Relaxed structures: P63/mmc TlInS2(0001) on Fd-3m Ge(100)

6 cells of TlInS2(0001) on 5 of Ge(100), with [2-1-10] along [011]; the film is strained by +4.1% and +0.2% in the plane and −1.5% along its normal. The learned potential PET-MAD placed the film on the substrate, for up to three pairs of terminations. DFT then relaxed up to 6 Å on each side of the interface, with the rest of the substrate held and the rest of the film rigid, and the same atoms of each slab alone.

The interface (80 Ge, 10 H, 18 In, 36 S and 18 Tl atoms), relaxed in r2SCAN+rVV10:
162
Lattice="4.0008 0 0 0 20.004 0 0 0 60.48" pbc="T T F"
H 1.194 2.016 7.636
H 2.812 2.007 7.641
H 1.194 6.016 7.636
H 2.812 6.008 7.641
H 1.194 10.017 7.636
H 2.812 10.009 7.641
H 1.194 14.018 7.636
H 2.812 14.01 7.641
H 1.194 18.019 7.636
H 2.812 18.011 7.641
Ge 0.005 2.009 8.58
Ge 0.005 6.01 8.58
Ge 0.005 10.011 8.58
Ge 0.005 14.011 8.58
Ge 0.005 18.012 8.58
Ge 0.003 0.008 9.957
Ge 0.003 4.009 9.957
Ge 0.003 8.01 9.957
Ge 0.003 12.011 9.957
Ge 0.003 16.012 9.957
Ge 2.004 0.005 11.366
Ge 2.004 4.005 11.366
Ge 2.004 8.006 11.366
Ge 2.004 12.007 11.366
Ge 2.004 16.008 11.366
Ge 2.001 2.005 12.787
Ge 2.001 6.005 12.787
Ge 2.001 10.006 12.787
Ge 2.001 14.007 12.787
Ge 2.001 18.008 12.787
Ge 0 2 14.204
Ge 0 6.001 14.204
Ge 0 10.002 14.204
Ge 0 14.003 14.204
Ge 0 18.004 14.204
Ge 0 0 15.619
Ge 0 4.001 15.619
Ge 0 8.002 15.619
Ge 0 12.002 15.619
Ge 0 16.003 15.619
Ge 2 0 17.033
Ge 2 4.001 17.033
Ge 2 8.002 17.033
Ge 2 12.002 17.033
Ge 2 16.003 17.033
Ge 2 2 18.448
Ge 2 6.001 18.448
Ge 2 10.002 18.448
Ge 2 14.003 18.448
Ge 2 18.004 18.448
Ge 0 2 19.862
Ge 0 6.001 19.862
Ge 0 10.002 19.862
Ge 0 14.003 19.862
Ge 0 18.004 19.862
Ge 0 0 21.276
Ge 0 4.001 21.276
Ge 0 8.002 21.276
Ge 0 12.002 21.276
Ge 0 16.003 21.276
Ge 2 0 22.691
Ge 2 4.001 22.691
Ge 2 8.002 22.691
Ge 2 12.002 22.691
Ge 2 16.003 22.691
Ge 2 2 24.106
Ge 2 6.001 24.106
Ge 2 10.002 24.106
Ge 2 14.003 24.106
Ge 2 18.004 24.106
Ge 0.004 2.013 25.529
Ge 4 5.998 25.514
Ge 3.997 9.996 25.534
Ge 3.998 13.986 25.522
Ge 0.002 18.012 25.511
Ge 3.999 4.006 26.949
Ge 0.011 7.994 26.942
Ge 3.992 16.004 26.877
Ge 0.046 0.002 26.951
Ge 3.985 11.997 26.982
Ge 1.991 16.014 28.276
Ge 2 4.207 28.381
Ge 2.008 7.782 28.37
Ge 2.055 19.905 28.411
Ge 1.977 12.086 28.457
Ge 2.048 2.071 29.579
Ge 1.878 9.896 29.608
Ge 1.958 14.146 29.906
Ge 1.966 17.888 29.912
Ge 1.976 5.997 30.125
Tl 3.946 15.974 31.238
Tl 0.064 2.27 31.414
Tl 3.818 9.57 31.477
S 1.148 4.015 33.254
S 3.342 7.625 33.292
S 1.204 10.849 33.404
S 3.303 0.795 33.469
S 3.33 14.169 33.534
S 1.274 17.402 33.482
In 3.331 5.219 34.655
In 1.321 8.614 34.766
In 3.329 18.48 34.837
In 1.279 1.91 34.869
In 3.364 11.961 34.888
In 1.327 15.225 34.878
S 1.364 6.308 36.015
S 3.261 3.083 36.219
S 3.284 9.689 36.235
S 1.347 19.681 36.223
S 1.361 12.975 36.308
S 3.305 16.348 36.366
Tl 3.321 0.761 38.471
Tl 1.321 4.096 38.471
Tl 3.321 7.429 38.471
Tl 1.321 10.764 38.471
Tl 3.321 14.098 38.471
Tl 1.321 17.432 38.471
S 3.323 3.007 40.714
S 1.323 6.341 40.714
S 3.323 9.675 40.714
S 1.323 13.009 40.714
S 3.323 16.343 40.714
S 1.323 19.677 40.714
In 1.321 1.886 42.132
In 3.321 5.22 42.132
In 1.321 8.554 42.132
In 3.321 11.888 42.132
In 1.321 15.222 42.132
In 3.321 18.556 42.132
S 3.32 0.763 43.548
S 1.32 4.097 43.548
S 3.32 7.431 43.548
S 1.32 10.765 43.548
S 3.32 14.1 43.548
S 1.32 17.433 43.548
Tl 3.321 3.01 45.793
Tl 1.321 6.344 45.793
Tl 3.321 9.678 45.793
Tl 1.321 13.012 45.793
Tl 3.321 16.346 45.793
Tl 1.321 19.68 45.793
S 3.319 0.777 48.031
S 1.317 4.07 48.038
S 3.319 7.445 48.031
S 1.317 10.738 48.038
S 3.319 14.113 48.031
S 1.317 17.406 48.038
In 1.321 1.857 49.436
In 1.321 8.525 49.436
In 1.321 15.193 49.436
In 3.321 5.241 49.459
In 3.321 11.909 49.459
In 3.321 18.577 49.459
S 1.321 6.322 50.839
S 1.321 12.99 50.839
S 1.321 19.658 50.839
S 3.319 3.029 50.879
S 3.319 9.697 50.879
S 3.319 16.365 50.879
Tl 1.324 4.116 52.815
Tl 1.324 10.784 52.815
Tl 1.324 17.452 52.815

The strained slab of P63/mmc TlInS2(0001) alone (18 In, 36 S and 18 Tl atoms), relaxed in r2SCAN+rVV10:
72
Lattice="4.0008 0 0 0 20.004 0 0 0 34.56" pbc="T T F"
Tl 3.338 2.992 6.669
Tl 3.338 9.66 6.669
Tl 3.338 16.328 6.669
S 1.337 4.091 8.516
S 1.337 10.759 8.516
S 1.337 17.427 8.516
S 3.337 0.8 8.571
S 3.337 7.468 8.571
S 3.337 14.137 8.571
In 1.337 1.882 9.953
In 3.337 5.258 9.979
In 1.337 8.55 9.953
In 3.337 11.927 9.979
In 1.337 15.218 9.953
In 3.337 18.594 9.979
S 3.337 3.046 11.376
S 1.337 6.334 11.381
S 3.337 9.715 11.376
S 1.337 13.002 11.381
S 3.337 16.383 11.376
S 1.337 19.67 11.381
Tl 3.338 0.769 13.619
Tl 1.338 4.104 13.619
Tl 3.338 7.438 13.619
Tl 1.338 10.772 13.619
Tl 3.338 14.106 13.619
Tl 1.338 17.44 13.619
S 3.34 3.015 15.861
S 1.34 6.349 15.861
S 3.34 9.683 15.861
S 1.34 13.017 15.861
S 3.34 16.351 15.861
S 1.34 19.685 15.861
In 1.338 1.894 17.279
In 3.338 5.228 17.279
In 1.338 8.562 17.279
In 3.338 11.896 17.279
In 1.338 15.23 17.279
In 3.338 18.564 17.279
S 3.337 0.771 18.696
S 1.337 4.105 18.696
S 3.337 7.439 18.696
S 1.337 10.774 18.696
S 3.337 14.107 18.696
S 1.337 17.442 18.696
Tl 3.338 3.018 20.94
Tl 1.338 6.352 20.94
Tl 3.338 9.686 20.94
Tl 1.338 13.02 20.94
Tl 3.338 16.354 20.94
Tl 1.338 19.688 20.94
S 3.336 0.785 23.179
S 1.334 4.078 23.185
S 3.336 7.453 23.179
S 1.334 10.746 23.185
S 3.336 14.121 23.179
S 1.334 17.414 23.185
In 1.338 1.865 24.583
In 3.338 5.249 24.606
In 1.338 8.533 24.583
In 3.338 11.917 24.606
In 1.338 15.201 24.583
In 3.338 18.585 24.606
S 3.336 3.037 26.026
S 1.338 6.33 25.986
S 3.336 9.705 26.026
S 1.338 12.998 25.986
S 3.336 16.373 26.026
S 1.338 19.666 25.986
Tl 1.341 4.124 27.962
Tl 1.341 10.792 27.962
Tl 1.341 17.46 27.962
